Relaxed structures: Fm-3m ZrN(100) on P6/mmm LaZn5(11-21)

9 cells of ZrN(100) on 2 of LaZn5(11-21), with [01-1] along [1-100]; the film is strained by +2.5% and −3.6% in the plane and +0.3% along its normal. The learned potential PET-MAD placed the film on the substrate, for up to three pairs of terminations. DFT then relaxed up to 6 Å on each side of the interface, with the rest of the substrate held and the rest of the film rigid, and the same atoms of each slab alone.

The interface (12 La, 54 N, 60 Zn and 54 Zr atoms), relaxed in r2SCAN+rVV10:
180
Lattice="6.4195 6.8255 0 -7.2571 6.8255 0 0 0 40.32" pbc="T T F"
Zn -1.719 3.65 7.28
Zn -4.181 8.309 7.285
Zn 2.658 8.309 7.285
Zn -2.138 10.476 7.28
Zn 0.629 2.509 7.449
La 0.441 6.009 7.385
Zn 0.21 9.334 7.449
La 0.022 12.834 7.385
Zn -2.895 6.038 7.45
Zn 3.943 6.038 7.45
Zn 2.797 3.796 8.418
Zn 2.378 10.622 8.418
Zn -1.86 5.005 9.629
Zn -5.537 8.37 9.629
La -2.126 8.428 9.597
Zn 1.302 8.37 9.629
La 4.712 8.428 9.597
Zn -2.278 11.831 9.629
Zn 0.475 3.886 9.673
Zn -4.276 6.107 9.671
Zn 2.562 6.107 9.671
Zn 0.056 10.712 9.673
Zn 0.218 6.223 10.771
Zn -0.201 13.048 10.771
Zn 0.425 1.75 11.877
La -4.242 3.989 11.894
Zn -0.854 4.008 11.893
La 2.597 3.989 11.894
Zn -2.143 6.288 11.88
Zn 4.696 6.288 11.88
Zn -4.475 7.427 11.893
Zn 2.364 7.427 11.893
Zn 0.007 8.575 11.877
Zn -1.273 10.834 11.893
Zn -1.93 1.816 12.996
Zn -2.349 8.641 12.996
Zn 0.209 3.019 14.131
Zn -2.14 4.156 14.131
La -6.838 6.432 14.131
Zn -3.419 6.432 14.131
La 0 6.432 14.131
Zn 3.419 6.432 14.131
Zn -4.699 8.707 14.131
Zn 2.14 8.707 14.131
Zn -0.209 9.844 14.131
Zn -2.559 10.982 14.131
Zn -4.485 4.232 15.22
Zn 2.312 4.216 15.301
Zn 4.465 5.411 16.331
Zn 2.094 6.644 16.3
Zn -0.392 11.131 16.314
Zn 1.309 2.033 16.408
Zn -0.15 4.258 16.391
Zn -4.687 6.567 16.385
La 4.264 8.769 16.366
Zn 0.763 8.871 16.391
Zn -2.439 5.44 16.477
La -2.555 8.881 16.64
Zn -6.971 6.68 17.39
Zn -0.362 6.66 17.596
La 1.935 4.716 18.499
Zn 1.82 7.904 18.518
Zn 0.068 2.135 18.628
Zn 4.48 6.47 18.604
Zn -1.186 11.373 18.63
Zn -1.419 4.356 18.714
La 1.755 10.996 18.653
Zn -2.67 6.606 19.023
Zn -4.812 8.282 19.219
Zn -0.575 8.567 19.316
Zn 4.059 8.704 19.502
Zn -2.978 10.207 19.604
Zr -0.282 6.02 21.448
Zr 1.822 8.334 21.426
Zr -0.002 1.49 21.475
Zr -2.423 3.841 21.545
N 1.978 5.989 21.529
Zr 4.26 6.021 21.47
Zr -0.571 10.63 21.497
N 1.713 10.636 21.483
Zr 2.113 3.706 21.629
Zr -4.867 6.084 21.571
Zr -2.691 8.254 21.575
N -0.428 8.304 21.585
N 4.126 8.325 21.589
N -0.727 12.906 21.639
N -0.143 3.769 21.672
N -2.545 6.061 21.687
N -4.992 8.294 21.664
N -2.83 10.57 21.67
N 1.852 8.325 23.746
N -0.017 1.499 23.771
N -2.437 3.77 23.789
N 2.129 3.77 23.813
N -4.85 6.036 23.791
N -0.28 6.041 23.75
N 4.256 6.044 23.757
Zr 1.986 6.059 23.842
N -2.702 8.316 23.804
N -0.559 10.595 23.778
Zr 1.705 10.591 23.831
Zr -0.166 3.775 23.878
Zr -2.555 6.042 23.889
Zr -5 8.301 23.898
Zr -0.406 8.317 23.865
Zr 4.121 8.313 23.852
Zr -2.826 10.599 23.87
Zr -0.731 12.875 23.872
Zr -0.01 1.493 26.14
Zr -2.429 3.768 26.14
N -0.149 3.768 26.14
Zr 2.13 3.768 26.14
Zr -4.848 6.044 26.14
N -2.569 6.044 26.14
Zr -0.289 6.044 26.14
N 1.99 6.044 26.14
Zr 4.27 6.044 26.14
N -4.988 8.319 26.14
Zr -2.708 8.319 26.14
N -0.429 8.319 26.14
Zr 1.851 8.319 26.14
N 4.13 8.319 26.14
N -2.848 10.594 26.14
Zr -0.568 10.594 26.14
N 1.711 10.594 26.14
N -0.708 12.869 26.14
N -0.01 1.493 28.437
N -2.429 3.768 28.437
Zr -0.149 3.768 28.437
N 2.13 3.768 28.437
N -4.848 6.044 28.437
Zr -2.569 6.044 28.437
N -0.289 6.044 28.437
Zr 1.99 6.044 28.437
N 4.27 6.044 28.437
Zr -4.988 8.319 28.437
N -2.708 8.319 28.437
Zr -0.429 8.319 28.437
N 1.851 8.319 28.437
Zr 4.13 8.319 28.437
Zr -2.848 10.594 28.437
N -0.568 10.594 28.437
Zr 1.711 10.594 28.437
Zr -0.708 12.869 28.437
Zr -0.011 1.492 30.716
Zr -2.43 3.767 30.716
N -0.149 3.767 30.749
Zr 2.129 3.767 30.716
Zr -4.849 6.043 30.716
N -2.568 6.042 30.749
Zr -0.29 6.043 30.716
N 1.991 6.042 30.749
Zr 4.269 6.043 30.716
N -4.987 8.317 30.749
Zr -2.709 8.318 30.716
N -0.428 8.317 30.749
Zr 1.849 8.318 30.716
N 4.131 8.317 30.749
N -2.847 10.593 30.749
Zr -0.57 10.593 30.716
N 1.711 10.593 30.749
N -0.708 12.868 30.749
Zr -0.15 3.768 32.906
Zr -2.569 6.044 32.906
Zr 1.99 6.044 32.906
Zr -4.988 8.319 32.906
Zr -0.429 8.319 32.906
Zr 4.13 8.319 32.906
Zr -2.848 10.594 32.906
Zr 1.711 10.594 32.906
Zr -0.708 12.869 32.906
N -0.009 1.492 33.102
N -2.428 3.768 33.102
N 2.131 3.767 33.102
N -4.847 6.043 33.102
N -0.288 6.043 33.102
N 4.271 6.043 33.102
N -2.707 8.318 33.102
N 1.852 8.318 33.102
N -0.567 10.593 33.102

The strained slab of Fm-3m ZrN(100) alone (54 N and 54 Zr atoms), relaxed in r2SCAN+rVV10:
108
Lattice="6.4195 6.8255 0 -7.2571 6.8255 0 0 0 25.6" pbc="T T F"
N -0.142 3.772 7.036
N -2.561 6.047 7.036
N 1.998 6.047 7.036
N -4.98 8.322 7.036
N -0.421 8.322 7.036
N 4.138 8.322 7.036
N -2.84 10.598 7.036
N 1.719 10.598 7.036
N -0.7 12.873 7.036
Zr -0.002 1.497 7.197
Zr -2.421 3.772 7.197
Zr 2.138 3.772 7.197
Zr -4.84 6.047 7.197
Zr -0.281 6.047 7.197
Zr 4.278 6.047 7.197
Zr -2.7 8.322 7.197
Zr 1.859 8.322 7.197
Zr -0.56 10.597 7.197
N -0.002 1.497 9.34
N -2.421 3.772 9.34
N 2.138 3.772 9.34
N -4.84 6.048 9.34
N -0.281 6.047 9.34
N 4.278 6.047 9.34
N -2.7 8.322 9.34
N 1.859 8.322 9.34
N -0.56 10.598 9.34
Zr -0.142 3.772 9.406
Zr -2.561 6.047 9.406
Zr 1.998 6.047 9.406
Zr -4.98 8.323 9.406
Zr -0.421 8.322 9.406
Zr 4.138 8.323 9.406
Zr -2.84 10.598 9.406
Zr 1.719 10.598 9.406
Zr -0.7 12.873 9.406
Zr -0.002 1.497 11.652
Zr -2.421 3.772 11.652
N -0.141 3.772 11.652
Zr 2.138 3.772 11.652
Zr -4.84 6.047 11.652
N -2.561 6.047 11.652
Zr -0.281 6.047 11.652
N 1.998 6.047 11.652
Zr 4.278 6.047 11.652
N -4.98 8.322 11.652
Zr -2.7 8.322 11.652
N -0.421 8.322 11.652
Zr 1.859 8.322 11.652
N 4.138 8.322 11.652
N -2.84 10.598 11.652
Zr -0.56 10.598 11.652
N 1.719 10.598 11.652
N -0.7 12.873 11.652
N -0.002 1.497 13.949
N -2.421 3.772 13.949
Zr -0.141 3.772 13.949
N 2.138 3.772 13.949
N -4.84 6.047 13.949
Zr -2.561 6.047 13.949
N -0.281 6.047 13.949
Zr 1.998 6.047 13.949
N 4.278 6.047 13.949
Zr -4.98 8.322 13.949
N -2.7 8.322 13.949
Zr -0.421 8.322 13.949
N 1.859 8.322 13.949
Zr 4.138 8.322 13.949
Zr -2.84 10.598 13.949
N -0.56 10.598 13.949
Zr 1.719 10.598 13.949
Zr -0.7 12.873 13.949
Zr -0.003 1.496 16.228
Zr -2.422 3.771 16.228
Zr 2.137 3.771 16.228
Zr -4.841 6.046 16.228
Zr -0.282 6.046 16.228
Zr 4.277 6.046 16.228
Zr -2.702 8.322 16.228
Zr 1.857 8.321 16.228
Zr -0.562 10.597 16.228
N -0.141 3.771 16.26
N -2.56 6.046 16.26
N 1.999 6.046 16.26
N -4.979 8.321 16.26
N -0.42 8.321 16.26
N 4.139 8.321 16.26
N -2.839 10.596 16.26
N 1.72 10.596 16.26
N -0.699 12.871 16.26
Zr -0.142 3.772 18.418
Zr -2.561 6.047 18.418
Zr 1.998 6.047 18.418
Zr -4.98 8.323 18.418
Zr -0.421 8.323 18.418
Zr 4.138 8.323 18.418
Zr -2.84 10.598 18.418
Zr 1.719 10.598 18.418
Zr -0.7 12.873 18.418
N -0.001 1.496 18.614
N -2.42 3.771 18.614
N 2.139 3.771 18.614
N -4.839 6.046 18.614
N -0.28 6.046 18.614
N 4.279 6.046 18.614
N -2.699 8.322 18.614
N 1.86 8.322 18.614
N -0.559 10.597 18.614

The interface (12 La, 54 N, 60 Zn and 54 Zr atoms), relaxed in r2SCAN+rVV10:
180
Lattice="6.4195 6.8255 0 -7.2571 6.8255 0 0 0 40.32" pbc="T T F"
Zn 2.89 3.696 7.071
Zn 2.472 10.522 7.071
Zn 0.421 3.9 7.729
Zn -4.29 6.157 7.727
Zn 2.548 6.157 7.727
La -2.113 8.412 7.743
La 4.726 8.412 7.743
Zn 0.002 10.726 7.729
Zn -1.899 4.93 7.8
Zn -5.471 8.405 7.801
Zn 1.367 8.405 7.801
Zn -2.318 11.756 7.8
Zn 0.221 6.219 8.862
Zn -0.198 13.044 8.862
Zn 0.418 1.73 10.035
Zn -0.865 3.982 10.047
Zn -2.121 6.297 10.036
Zn 4.717 6.297 10.036
Zn -4.45 7.439 10.048
Zn 2.389 7.439 10.048
Zn -0.001 8.556 10.035
Zn -1.284 10.808 10.047
La -4.295 4.04 10.107
La 2.544 4.04 10.107
Zn -1.923 1.808 11.164
Zn -2.342 8.633 11.164
Zn 0.209 3.019 12.296
Zn -2.14 4.156 12.296
La -6.838 6.432 12.296
Zn -3.419 6.432 12.296
La 0 6.432 12.296
Zn 3.419 6.432 12.296
Zn -4.699 8.707 12.296
Zn 2.14 8.707 12.296
Zn -0.209 9.844 12.296
Zn -2.559 10.982 12.296
Zn -4.489 4.222 13.431
Zn 2.349 4.222 13.431
Zn 1.303 2.002 14.51
Zn -0.05 4.247 14.53
Zn -2.37 5.451 14.547
La 4.217 8.82 14.524
Zn 4.482 5.443 14.552
Zn -4.681 6.55 14.587
Zn 2.119 6.578 14.555
La -2.563 8.906 14.561
Zn 0.868 8.872 14.598
Zn -0.357 11.135 14.599
Zn -0.253 6.663 15.639
Zn -0.638 13.456 15.686
Zn -0.034 2.222 16.603
Zn -1.437 4.444 16.732
La 2.114 4.407 16.781
Zn -2.611 6.798 16.791
Zn 1.85 7.784 16.84
Zn -4.92 7.889 16.81
Zn -1.644 11.259 16.807
Zn 4.304 6.642 16.875
Zn -0.451 8.958 16.942
La -4.694 4.47 17.028
Zn 3.993 8.986 17.833
Zn -2.808 9.16 18.119
Zn -0.3 3.463 18.764
La 0.131 0.467 18.984
Zn 4.392 4.775 19.025
La -0.52 6.452 18.984
Zn 2.901 6.818 19.033
Zn -3.854 6.948 19.062
Zn 1.573 8.998 19.133
Zn -0.681 10.315 19.392
Zn -2.681 3.917 19.592
Zn 2.103 3.399 19.655
Zr -0.28 3.525 21.596
Zr 3.98 8.068 21.626
N -0.13 1.186 21.685
Zr 1.91 5.823 21.673
Zr -2.728 5.855 21.726
N -0.397 5.857 21.681
Zr -2.949 10.324 21.698
Zr 1.585 10.389 21.712
N -2.549 3.514 21.783
N 2.017 3.52 21.782
N -4.987 5.778 21.847
Zr -5.07 8.03 21.75
Zr -0.553 8.136 21.822
N -0.684 10.341 21.849
Zr -0.848 12.556 21.828
N 4.142 5.776 21.883
N -2.829 8.104 21.864
N 1.726 8.124 21.886
N -0.269 3.525 23.941
N 4.014 8.075 23.944
Zr -0.145 1.267 24.018
Zr -2.535 3.526 24.048
Zr 1.998 3.524 24.05
N -2.68 5.803 23.984
Zr -0.401 5.783 24.017
N 1.863 5.806 23.96
N -5.121 8.073 23.984
N -0.543 8.068 24.009
N -2.973 10.355 23.984
N 1.596 10.351 23.992
N -0.833 12.63 24.014
Zr -4.955 5.801 24.082
Zr 4.128 5.806 24.068
Zr -2.844 8.076 24.089
Zr 1.753 8.078 24.065
Zr -0.689 10.348 24.101
N -0.131 1.25 26.338
N -2.55 3.525 26.338
Zr -0.27 3.525 26.338
N 2.009 3.525 26.338
N -4.969 5.801 26.338
Zr -2.69 5.8 26.338
N -0.41 5.801 26.338
Zr 1.869 5.8 26.338
N 4.149 5.8 26.338
Zr -5.109 8.076 26.338
N -2.829 8.076 26.338
Zr -0.55 8.076 26.338
N 1.73 8.076 26.338
Zr 4.009 8.076 26.338
Zr -2.969 10.351 26.338
N -0.689 10.351 26.338
Zr 1.59 10.351 26.338
Zr -0.829 12.626 26.338
Zr -0.131 1.25 28.636
Zr -2.55 3.525 28.636
N -0.27 3.525 28.636
Zr 2.009 3.525 28.636
Zr -4.969 5.801 28.636
N -2.69 5.8 28.636
Zr -0.41 5.801 28.636
N 1.869 5.8 28.636
Zr 4.149 5.8 28.636
N -5.109 8.076 28.636
Zr -2.829 8.076 28.636
N -0.55 8.076 28.636
Zr 1.73 8.076 28.636
N 4.009 8.076 28.636
N -2.969 10.351 28.636
Zr -0.689 10.351 28.636
N 1.59 10.351 28.636
N -0.829 12.626 28.636
N -0.13 1.249 30.947
N -2.549 3.524 30.947
Zr -0.272 3.524 30.914
N 2.01 3.524 30.947
N -4.969 5.799 30.947
Zr -2.691 5.8 30.914
N -0.41 5.799 30.947
Zr 1.868 5.799 30.914
N 4.149 5.799 30.947
Zr -5.11 8.075 30.914
N -2.829 8.074 30.947
Zr -0.551 8.075 30.914
N 1.73 8.074 30.947
Zr 4.008 8.075 30.914
Zr -2.97 10.35 30.914
N -0.689 10.35 30.947
Zr 1.589 10.35 30.914
Zr -0.83 12.625 30.914
Zr -0.131 1.25 33.105
Zr -2.55 3.525 33.105
Zr 2.009 3.525 33.105
Zr -4.969 5.801 33.105
Zr -0.41 5.8 33.105
Zr 4.148 5.8 33.105
Zr -2.829 8.076 33.105
Zr 1.729 8.076 33.105
Zr -0.69 10.351 33.105
N -0.269 3.524 33.301
N -2.688 5.8 33.301
N 1.871 5.799 33.301
N -5.107 8.075 33.301
N -0.548 8.075 33.301
N 4.011 8.075 33.301
N -2.967 10.35 33.301
N 1.591 10.35 33.301
N -0.828 12.625 33.301
